Relaxed crystal structures

K4Ru2OCl10 (I4/mmm), relaxed in r2SCAN+rVV10:
{"group": "I4/mmm", "cell": {"a": 7.053, "c": 16.829}, "sites": [["K", "4c", 0, 0.5, 0], ["K", "4d", 0, 0.5, 0.25], ["Ru", "4e", 0, 0, 0.1058], ["O", "2a", 0, 0, 0], ["Cl", "4e", 0, 0, 0.2436], ["Cl", "16m", 0.2381, 0.2381, 0.1139]]}

KRu2As2 (I4/mmm), relaxed in r2SCAN+rVV10:
{"group": "I4/mmm", "cell": {"a": 4.037, "c": 12.905}, "sites": [["K", "2a", 0, 0, 0], ["Ru", "4d", 0, 0.5, 0.25], ["As", "4e", 0, 0, 0.3524]]}

K3Rh8Sb8 (I4/mmm), relaxed in r2SCAN+rVV10:
{"group": "I4/mmm", "cell": {"a": 5.835, "c": 28.613}, "sites": [["K", "2a", 0, 0, 0], ["K", "4d", 0, 0.5, 0.25], ["Rh", "16m", 0.2499, 0.2499, 0.1239], ["Sb", "8g", 0, 0.5, 0.0701], ["Sb", "4e", 0, 0, 0.1775], ["Sb", "4e", 0, 0, 0.3226]]}

K3Rh8As4Te4 (I4/mmm), relaxed in r2SCAN+rVV10:
{"group": "I4/mmm", "cell": {"a": 5.68, "c": 27.69}, "sites": [["K", "2a", 0, 0, 0], ["K", "4d", 0, 0.5, 0.25], ["Rh", "16m", 0.2497, 0.2497, 0.1337], ["Te", "8g", 0, 0.5, 0.0741], ["As", "4e", 0, 0, 0.1824], ["As", "4e", 0, 0, 0.3181]]}

KIn4 (I4/mmm), relaxed in r2SCAN+rVV10:
{"group": "I4/mmm", "cell": {"a": 4.802, "c": 12.695}, "sites": [["K", "2a", 0, 0, 0], ["In", "4d", 0, 0.5, 0.25], ["In", "4e", 0, 0, 0.3883]]}

KRu2Sb2 (I4/mmm), relaxed in r2SCAN+rVV10:
{"group": "I4/mmm", "cell": {"a": 4.285, "c": 13.113}, "sites": [["K", "2a", 0, 0, 0], ["Ru", "4d", 0, 0.5, 0.25], ["Sb", "4e", 0, 0, 0.3585]]}

RhSb2 (P21/c), no spin, relaxed in r2SCAN+rVV10:
{"group": "P2_1/c", "cell": {"a": 6.636, "b": 6.584, "c": 6.715, "beta": 116.37}, "sites": [["Rh", "4e", 0.2714, -0.0002, 0.2871], ["Sb", "4e", 0.3445, 0.362, 0.1754], ["Sb", "4e", 0.1511, 0.636, 0.3728]]}

K3Rh6Ge2Sb4 (I4/mmm), relaxed in r2SCAN+rVV10:
{"group": "I4/mmm", "cell": {"a": 4.13, "c": 41.13}, "sites": [["K", "2a", 0, 0, 0], ["K", "4e", 0, 0, 0.339], ["Rh", "8g", 0, 0.5, 0.074], ["Rh", "4d", 0, 0.5, 0.25], ["Ge", "4e", 0, 0, 0.4564], ["Sb", "4e", 0, 0, 0.1115], ["Sb", "4e", 0, 0, 0.2127]]}

KRh3Ge2Sb (I4/mmm), no spin, relaxed in r2SCAN+rVV10:
{"group": "I4/mmm", "cell": {"a": 4.115, "c": 36.175}, "sites": [["K", "4e", 0, 0, 0.334], ["Rh", "8g", 0, 0.5, 0.0691], ["Rh", "4d", 0, 0.5, 0.25], ["Ge", "4e", 0, 0, 0.4658], ["Sb", "4e", 0, 0, 0.1112], ["Ge", "4e", 0, 0, 0.2155]]}

KNi2Te2 (I4/mmm), relaxed in r2SCAN+rVV10:
{"group": "I4/mmm", "cell": {"a": 3.881, "c": 15.562}, "sites": [["K", "2a", 0, 0, 0], ["Ni", "4d", 0, 0.5, 0.25], ["Te", "4e", 0, 0, 0.3541]]}

K3Rh6Ge2Sb4 (I4/mmm), relaxed in PBEsol:
{"group": "I4/mmm", "cell": {"a": 4.122, "c": 40.751}, "sites": [["K", "2a", 0, 0, 0], ["K", "4e", 0, 0, 0.3393], ["Rh", "8g", 0, 0.5, 0.0738], ["Rh", "4d", 0, 0.5, 0.25], ["Ge", "4e", 0, 0, 0.4572], ["Sb", "4e", 0, 0, 0.1116], ["Sb", "4e", 0, 0, 0.2123]]}
